Relaxed crystal structures

BaMg2In2 (I4/mmm), relaxed in r2SCAN+rVV10:
{"group": "I4/mmm", "cell": {"a": 4.881, "c": 12.371}, "sites": [["Ba", "2a", 0, 0, 0], ["Mg", "4d", 0, 0.5, 0.25], ["In", "4e", 0, 0, 0.3842]]}

LiMg2In2 (R-3m), relaxed in r2SCAN+rVV10:
{"group": "R-3m", "cell": {"a": 5.028, "c": 15.003}, "sites": [["Li", "3a", 0, 0, 0], ["In", "6c", 0, 0, 0.2017], ["Mg", "6c", 0, 0, 0.398]]}

LiMg2In2 (R-3m), relaxed in r2SCAN+rVV10:
{"group": "R-3m", "cell": {"a": 4.846, "c": 15.978}, "sites": [["Li", "3a", 0, 0, 0], ["Mg", "6c", 0, 0, 0.2038], ["In", "6c", 0, 0, 0.3995]]}

Mg2PdIn2 (I4/mmm), relaxed in r2SCAN+rVV10:
{"group": "I4/mmm", "cell": {"a": 3.125, "c": 20.794}, "sites": [["Pd", "2a", 0, 0, 0], ["Mg", "4e", 0, 0, 0.4234], ["In", "4e", 0, 0, 0.1883]]}

MgPd2In2 (P-3m1), relaxed in r2SCAN+rVV10:
{"group": "P-3m1", "cell": {"a": 4.487, "c": 5.465}, "sites": [["Mg", "1a", 0, 0, 0], ["Pd", "2d", "1/3", "2/3", 0.1495], ["In", "2d", "1/3", "2/3", 0.6498]]}

Mg2HgIn2 (I4/mmm), relaxed in r2SCAN+rVV10:
{"group": "I4/mmm", "cell": {"a": 3.233, "c": 21.324}, "sites": [["Hg", "2a", 0, 0, 0], ["Mg", "4e", 0, 0, 0.4114], ["In", "4e", 0, 0, 0.1927]]}

Li2HgIn2 (I4/mmm), relaxed in r2SCAN+rVV10:
{"group": "I4/mmm", "cell": {"a": 3.296, "c": 18.24}, "sites": [["Hg", "2a", 0, 0, 0], ["Li", "4e", 0, 0, 0.4125], ["In", "4e", 0, 0, 0.1891]]}

LiHg2In2 (I4/mmm), relaxed in r2SCAN+rVV10:
{"group": "I4/mmm", "cell": {"a": 3.128, "c": 22.44}, "sites": [["Li", "2a", 0, 0, 0], ["Hg", "4e", 0, 0, 0.4176], ["In", "4e", 0, 0, 0.193]]}

Mg2RhIn2 (I4/mmm), relaxed in r2SCAN:
{"group": "I4/mmm", "cell": {"a": 3.16, "c": 20.22}, "sites": [["Rh", "2a", 0, 0, 0], ["Mg", "4e", 0, 0, 0.4279], ["In", "4e", 0, 0, 0.1875]]}

Mg2PdIn2 (I4mm), relaxed in r2SCAN+rVV10:
{"group": "I4mm", "cell": {"a": 3.215, "c": 19.252}, "sites": [["Pd", "2a", 0, 0, 0], ["Mg", "2a", 0, 0, 0.5776], ["In", "2a", 0, 0, 0.1907], ["Mg", "2a", 0, 0, 0.803], ["In", "2a", 0, 0, 0.4132]]}

Mg2PdIn2 (P4/mmm), relaxed in r2SCAN+rVV10:
{"group": "P4/mmm", "cell": {"a": 3.16, "c": 20.186}, "sites": [["In", "1a", 0, 0, 0], ["Mg", "2h", 0.5, 0.5, 0.1083], ["Pd", "2g", 0, 0, 0.1846], ["Mg", "2h", 0.5, 0.5, 0.2627], ["In", "2g", 0, 0, 0.3738], ["In", "1d", 0.5, 0.5, 0.5]]}

Mg2PdIn2 (P4/mmm), relaxed in r2SCAN+rVV10:
{"group": "P4/mmm", "cell": {"a": 3.152, "c": 40.575}, "sites": [["In", "1a", 0, 0, 0], ["Mg", "2h", 0.5, 0.5, 0.0545], ["Pd", "2g", 0, 0, 0.0931], ["Mg", "2h", 0.5, 0.5, 0.1317], ["In", "2g", 0, 0, 0.1862], ["Mg", "2h", 0.5, 0.5, 0.2407], ["Pd", "2g", 0, 0, 0.279], ["Mg", "2h", 0.5, 0.5, 0.3178], ["In", "2g", 0, 0, 0.3734], ["In", "2h", 0.5, 0.5, 0.436], ["In", "1b", 0, 0, 0.5]]}

Mg2PdIn2 (P4mm), relaxed in r2SCAN+rVV10:
{"group": "P4mm", "cell": {"a": 3.141, "c": 20.477}, "sites": [["Pd", "1a", 0, 0, 0], ["Mg", "1b", 0.5, 0.5, 0.0787], ["Pd", "1a", 0, 0, 0.157], ["Mg", "1b", 0.5, 0.5, 0.2339], ["In", "1a", 0, 0, 0.3457], ["Mg", "1b", 0.5, 0.5, 0.4535], ["In", "1a", 0, 0, 0.5626], ["In", "1b", 0.5, 0.5, 0.6875], ["In", "1a", 0, 0, 0.8121], ["Mg", "1b", 0.5, 0.5, 0.9238]]}

Mg2PtIn2 (P4/mmm), relaxed in r2SCAN:
{"group": "P4/mmm", "cell": {"a": 3.135, "c": 20.736}, "sites": [["In", "1a", 0, 0, 0], ["Mg", "2h", 0.5, 0.5, 0.1107], ["Pt", "2g", 0, 0, 0.1865], ["Mg", "2h", 0.5, 0.5, 0.2627], ["In", "2g", 0, 0, 0.3748], ["In", "1d", 0.5, 0.5, 0.5]]}

Mg2PdIn2 (I4/mmm), relaxed in r2SCAN+rVV10:
{"group": "I4/mmm", "cell": {"a": 3.177, "c": 59.841}, "sites": [["Pd", "2a", 0, 0, 0], ["Mg", "4e", 0, 0, 0.4742], ["In", "4e", 0, 0, 0.062], ["Mg", "4e", 0, 0, 0.4017], ["Pd", "4e", 0, 0, 0.124], ["Mg", "4e", 0, 0, 0.3501], ["In", "4e", 0, 0, 0.1871], ["In", "4e", 0, 0, 0.2716]]}

Mg2PdIn2 (P4mm), relaxed in r2SCAN:
{"group": "P4mm", "cell": {"a": 3.158, "c": 20.577}, "sites": [["Pd", "1a", 0, 0, 0], ["Mg", "1b", 0.5, 0.5, 0.0785], ["Pd", "1a", 0, 0, 0.1566], ["Mg", "1b", 0.5, 0.5, 0.2329], ["In", "1a", 0, 0, 0.3448], ["Mg", "1b", 0.5, 0.5, 0.4525], ["In", "1a", 0, 0, 0.5613], ["In", "1b", 0.5, 0.5, 0.687], ["In", "1a", 0, 0, 0.8126], ["Mg", "1b", 0.5, 0.5, 0.9244]]}

Mg2PdIn2 (P4/mmm), relaxed in r2SCAN+rVV10:
{"group": "P4/mmm", "cell": {"a": 3.152, "c": 60.805}, "sites": [["In", "1a", 0, 0, 0], ["Mg", "2h", 0.5, 0.5, 0.0363], ["Pd", "2g", 0, 0, 0.0621], ["Mg", "2h", 0.5, 0.5, 0.0879], ["In", "2g", 0, 0, 0.1242], ["Mg", "2h", 0.5, 0.5, 0.1605], ["Pd", "2g", 0, 0, 0.1863], ["Mg", "2h", 0.5, 0.5, 0.212], ["In", "2g", 0, 0, 0.2484], ["Mg", "2h", 0.5, 0.5, 0.2846], ["Pd", "2g", 0, 0, 0.3102], ["Mg", "2h", 0.5, 0.5, 0.3361], ["In", "2g", 0, 0, 0.3732], ["In", "2h", 0.5, 0.5, 0.4149], ["In", "2g", 0, 0, 0.4576], ["In", "1d", 0.5, 0.5, 0.5]]}

Mg2PdIn2 (P4/mmm), relaxed in r2SCAN:
{"group": "P4/mmm", "cell": {"a": 3.175, "c": 20.295}, "sites": [["In", "1a", 0, 0, 0], ["Mg", "2h", 0.5, 0.5, 0.1085], ["Pd", "2g", 0, 0, 0.1843], ["Mg", "2h", 0.5, 0.5, 0.2619], ["In", "2g", 0, 0, 0.3731], ["In", "1d", 0.5, 0.5, 0.5]]}
